Relaxed structures from a DFT study of interstitial C at the basal ⟨a⟩ edge dislocation in Ru (P63/mmc)

They can include metastable forms and reference structures, such as a clean host or a free molecule. Learned potentials proposed many of the starting structures, and made any amorphous part.

The defect in the perfect supercell (CRu256), relaxed in PBEsol with the first 20 atoms held:
257
Lattice="21.528 0 0 10.764 16.9908 0 0 0 9.3219" pbc="T T T"
Ru 12.11 2.124 0.775
Ru 12.11 6.372 0.775
Ru 22.874 14.867 0.775
Ru 21.528 12.743 1.555
Ru 24.219 12.743 1.555
Ru 10.764 6.372 3.106
Ru 13.455 6.372 3.106
Ru 12.11 0 3.886
Ru 12.11 4.248 3.886
Ru 22.874 12.743 3.886
Ru 12.11 2.124 5.436
Ru 12.11 6.372 5.436
Ru 22.874 14.867 5.436
Ru 21.528 12.743 6.216
Ru 24.219 12.743 6.216
Ru 10.764 6.372 7.767
Ru 13.455 6.372 7.767
Ru 12.11 0 8.547
Ru 12.11 4.248 8.547
Ru 22.874 12.743 8.547
Ru 22.874 2.172 0.678
Ru 4.073 2.144 0.76
Ru 6.737 2.127 0.778
Ru 9.425 2.125 0.775
Ru 14.796 2.125 0.775
Ru 17.484 2.126 0.777
Ru 20.149 2.143 0.759
Ru 4.042 6.381 0.775
Ru 6.731 6.376 0.776
Ru 9.42 6.371 0.775
Ru 14.8 6.371 0.775
Ru 17.489 6.375 0.775
Ru 20.177 6.381 0.774
Ru 22.874 6.38 0.773
Ru 6.727 10.62 0.774
Ru 9.418 10.615 0.775
Ru 12.11 10.614 0.776
Ru 14.801 10.614 0.775
Ru 17.493 10.619 0.775
Ru 20.182 10.624 0.774
Ru 22.873 10.624 0.774
Ru 25.565 10.624 0.775
Ru 9.4 14.833 0.768
Ru 12.111 14.845 0.766
Ru 14.819 14.834 0.768
Ru 17.498 14.866 0.776
Ru 20.186 14.868 0.775
Ru 25.561 14.866 0.775
Ru 28.25 14.866 0.776
Ru 13.544 16.948 1.509
Ru 32.208 16.946 1.506
Ru 5.389 0 1.552
Ru 8.085 0.001 1.557
Ru 10.767 0 1.556
Ru 13.455 0 1.556
Ru 16.136 0 1.556
Ru 18.835 -0.001 1.553
Ru 8.079 4.249 1.557
Ru 10.766 4.249 1.556
Ru 13.454 4.249 1.556
Ru 16.142 4.248 1.556
Ru 5.392 4.259 1.555
Ru 18.83 4.258 1.555
Ru 21.519 4.274 1.551
Ru 24.231 4.274 1.551
Ru 5.384 8.5 1.554
Ru 8.075 8.496 1.556
Ru 10.765 8.492 1.555
Ru 13.457 8.492 1.555
Ru 16.146 8.495 1.556
Ru 18.837 8.499 1.554
Ru 21.529 8.502 1.556
Ru 24.22 8.502 1.556
Ru 8.068 12.736 1.557
Ru 10.763 12.738 1.555
Ru 13.459 12.737 1.554
Ru 16.153 12.736 1.558
Ru 18.84 12.743 1.556
Ru 26.909 12.743 1.555
C 1.347 1.064 2.331
Ru 5.387 2.128 3.109
Ru 8.085 2.126 3.106
Ru 10.766 2.124 3.105
Ru 13.454 2.125 3.105
Ru 16.136 2.125 3.105
Ru 18.833 2.126 3.11
Ru 5.389 6.382 3.104
Ru 8.075 6.374 3.106
Ru 16.144 6.374 3.106
Ru 18.831 6.381 3.104
Ru 21.525 6.38 3.108
Ru 24.222 6.38 3.107
Ru 8.073 10.618 3.107
Ru 10.765 10.615 3.105
Ru 13.455 10.615 3.105
Ru 16.146 10.618 3.107
Ru 18.837 10.622 3.106
Ru 21.527 10.624 3.106
Ru 24.219 10.624 3.106
Ru 26.91 10.622 3.106
Ru 10.755 14.845 3.111
Ru 13.467 14.844 3.111
Ru 16.155 14.86 3.107
Ru 18.842 14.868 3.106
Ru 21.53 14.867 3.105
Ru 24.218 14.866 3.105
Ru 26.906 14.868 3.105
Ru 29.593 14.859 3.107
Ru 2.778 2.172 3.157
Ru 21.443 2.17 3.154
Ru 6.737 0.001 3.884
Ru 9.425 0 3.886
Ru 14.796 0 3.886
Ru 17.485 -0.001 3.884
Ru 9.424 4.25 3.886
Ru 14.798 4.249 3.886
Ru 4.058 4.286 3.895
Ru 6.735 4.252 3.886
Ru 17.487 4.251 3.885
Ru 20.166 4.284 3.894
Ru 22.874 4.274 3.896
Ru 6.73 8.498 3.887
Ru 9.42 8.493 3.887
Ru 12.111 8.492 3.887
Ru 14.801 8.493 3.887
Ru 17.491 8.498 3.886
Ru 20.183 8.503 3.886
Ru 22.874 8.503 3.885
Ru 25.566 8.503 3.886
Ru 9.415 12.737 3.887
Ru 12.111 12.738 3.889
Ru 14.807 12.737 3.888
Ru 17.495 12.742 3.886
Ru 20.184 12.745 3.886
Ru 25.565 12.745 3.886
Ru 28.254 12.742 3.886
Ru 14.837 16.975 3.904
Ru 30.913 16.974 3.903
Ru 12.112 16.947 3.985
Ru 4.048 2.128 5.43
Ru 6.737 2.127 5.436
Ru 9.422 2.125 5.437
Ru 14.798 2.125 5.437
Ru 17.484 2.127 5.435
Ru 20.174 2.127 5.43
Ru 6.731 6.375 5.437
Ru 9.42 6.372 5.437
Ru 14.8 6.371 5.437
Ru 17.489 6.374 5.436
Ru 20.179 6.383 5.44
Ru 22.874 6.383 5.439
Ru 25.568 6.383 5.44
Ru 6.727 10.621 5.436
Ru 9.418 10.616 5.436
Ru 12.11 10.613 5.436
Ru 14.802 10.616 5.436
Ru 17.492 10.62 5.436
Ru 20.182 10.624 5.436
Ru 22.874 10.626 5.436
Ru 25.565 10.623 5.436
Ru 9.413 14.858 5.439
Ru 14.807 14.859 5.439
Ru 17.497 14.867 5.435
Ru 20.185 14.869 5.437
Ru 25.562 14.867 5.436
Ru 28.251 14.866 5.435
Ru 22.875 2.145 5.47
Ru 12.111 14.832 5.456
Ru 0 -0.001 6.216
Ru 2.695 0 6.216
Ru 5.392 0.001 6.215
Ru 8.078 0.002 6.217
Ru 10.767 0 6.217
Ru 13.455 0 6.217
Ru 16.144 0.001 6.216
Ru 18.831 -0.001 6.214
Ru 8.078 4.249 6.218
Ru 10.767 4.249 6.217
Ru 13.454 4.249 6.216
Ru 16.144 4.249 6.217
Ru 2.698 4.262 6.218
Ru 5.388 4.252 6.218
Ru 18.834 4.252 6.217
Ru 21.524 4.261 6.219
Ru 5.385 8.501 6.217
Ru 8.075 8.495 6.216
Ru 10.765 8.493 6.216
Ru 13.456 8.493 6.217
Ru 16.147 8.495 6.216
Ru 18.836 8.5 6.217
Ru 21.53 8.503 6.216
Ru 24.22 8.503 6.216
Ru 8.071 12.741 6.216
Ru 10.761 12.734 6.219
Ru 13.461 12.734 6.219
Ru 16.151 12.741 6.217
Ru 18.839 12.744 6.217
Ru 26.909 12.744 6.216
Ru 2.695 2.129 7.769
Ru 5.391 2.127 7.77
Ru 8.078 2.126 7.767
Ru 10.766 2.125 7.766
Ru 13.454 2.124 7.766
Ru 16.143 2.124 7.766
Ru 18.83 2.126 7.769
Ru 21.527 2.128 7.769
Ru 5.386 6.377 7.767
Ru 8.075 6.373 7.767
Ru 16.145 6.372 7.767
Ru 18.833 6.376 7.767
Ru 21.524 6.383 7.765
Ru 24.224 6.384 7.765
Ru 8.072 10.617 7.766
Ru 10.765 10.615 7.767
Ru 13.454 10.614 7.767
Ru 16.148 10.617 7.766
Ru 18.837 10.622 7.767
Ru 21.527 10.623 7.767
Ru 24.219 10.624 7.767
Ru 26.91 10.622 7.767
Ru 10.76 14.857 7.766
Ru 13.461 14.857 7.766
Ru 16.151 14.866 7.767
Ru 18.84 14.868 7.766
Ru 21.53 14.867 7.767
Ru 24.218 14.867 7.766
Ru 26.907 14.868 7.766
Ru 29.597 14.866 7.765
Ru 6.737 -0.001 8.549
Ru 9.423 0.001 8.546
Ru 14.799 0 8.546
Ru 17.485 -0.001 8.547
Ru 9.422 4.249 8.547
Ru 14.8 4.248 8.546
Ru 17.488 4.25 8.548
Ru 4.045 4.26 8.545
Ru 6.734 4.251 8.549
Ru 20.178 4.259 8.545
Ru 22.875 4.285 8.529
Ru 6.729 8.497 8.547
Ru 9.419 8.494 8.548
Ru 12.11 8.49 8.547
Ru 14.802 8.493 8.547
Ru 17.491 8.497 8.547
Ru 20.182 8.501 8.547
Ru 22.874 8.504 8.548
Ru 25.567 8.502 8.548
Ru 9.417 12.735 8.543
Ru 12.111 12.735 8.545
Ru 14.805 12.734 8.544
Ru 17.495 12.743 8.547
Ru 20.184 12.745 8.547
Ru 25.564 12.745 8.546
Ru 28.254 12.743 8.546
Ru 12.112 16.974 8.515
Ru 4.049 0 8.555
Ru 20.174 -0.001 8.555
